Relaxed structures: Si0.59375Ge0.40625/Si0.0625Ge0.9375 on Ge(001)

Each layer is strained to the substrate's lattice, and an alloy is one quasirandom cell.

A superlattice of the two layers (Ge63Si33), relaxed in r2SCAN:
96
Lattice="7.9903 0 0 0 7.9903 0 0 0 33.1147" pbc="T T T"
Ge 0.009 3.997 0.696
Si 3.986 4 0.702
Ge 0 7.988 0.715
Ge 3.995 7.984 0.731
Si 2.024 3.993 2.048
Si 5.967 4.019 2.023
Si 1.992 0.001 2.082
Si 5.998 7.967 2.078
Si 2.001 2.006 3.382
Ge 5.987 2.015 3.399
Si 1.981 5.984 3.362
Si 6.009 5.976 3.378
Si 0.036 2.032 4.722
Si 3.958 2.004 4.74
Si 0.011 5.955 4.691
Ge 3.983 5.987 4.73
Ge 0.015 7.981 6.032
Si 3.981 0.029 6.056
Si 0.04 4.002 6.056
Si 3.957 3.966 6.078
Ge 5.965 0.005 7.407
Si 1.996 3.994 7.432
Ge 5.996 3.989 7.378
Ge 2.026 0 7.461
Si 1.978 2.032 8.792
Ge 6.017 2.008 8.813
Si 2.031 5.957 8.784
Ge 5.956 5.981 8.803
Si 0.033 2.005 10.144
Ge 0.035 5.986 10.136
Ge 3.964 2.035 10.177
Si 3.959 5.954 10.169
Ge 0.02 0.028 11.522
Ge 0.012 3.969 11.537
Ge 3.976 7.958 11.531
Si 3.985 4.025 11.554
Si 1.994 0.003 12.913
Si 2.018 3.994 12.898
Si 5.974 4.018 12.868
Si 5.997 7.969 12.862
Si 2.007 2.001 14.223
Ge 5.982 1.992 14.217
Si 1.97 5.991 14.2
Si 6.021 5.999 14.191
Si 0.027 1.997 15.545
Si 0.002 5.995 15.531
Ge 3.994 6.001 15.531
Si 3.967 1.991 15.567
Ge 0.003 3.998 16.893
Ge 3.992 3.976 16.923
Ge 0.032 7.989 16.911
Ge 3.964 0.021 16.951
Ge 6.002 0.005 18.32
Ge 1.99 3.999 18.327
Ge 6 3.992 18.321
Si 1.988 7.988 18.327
Ge 1.989 1.97 19.712
Ge 6 1.997 19.737
Ge 1.992 6.022 19.718
Ge 5.998 5.994 19.732
Ge 0.005 1.994 21.148
Ge 3.989 1.993 21.133
Ge 3.992 5.998 21.135
Ge 0.002 5.997 21.154
Ge 3.991 3.995 22.548
Ge 3.995 0.001 22.554
Ge 7.989 0.006 22.57
Ge 0.004 3.99 22.564
Ge 2.003 0.005 23.975
Ge 5.986 0.005 23.976
Ge 2.003 3.991 23.976
Ge 5.987 3.99 23.977
Ge 2.026 1.997 25.402
Ge 5.964 1.992 25.409
Ge 1.998 5.994 25.379
Ge 5.992 5.998 25.385
Ge 0.004 1.991 26.796
Si 3.991 1.993 26.792
Ge 0.004 5.999 26.798
Ge 3.991 5.997 26.794
Ge 0.027 0.002 28.231
Ge 3.968 0.03 28.194
Ge 0 3.993 28.199
Ge 3.995 3.966 28.17
Si 2.01 0.007 29.602
Ge 5.98 0.005 29.606
Ge 2.005 3.987 29.597
Ge 5.985 3.99 29.599
Ge 2.006 1.971 30.999
Ge 5.984 2 31.021
Ge 2.011 6.019 30.977
Ge 5.98 5.99 31.011
Ge 0.003 1.991 32.408
Ge 3.991 2.016 32.445
Ge 0.01 5.999 32.394
Ge 3.985 5.972 32.432
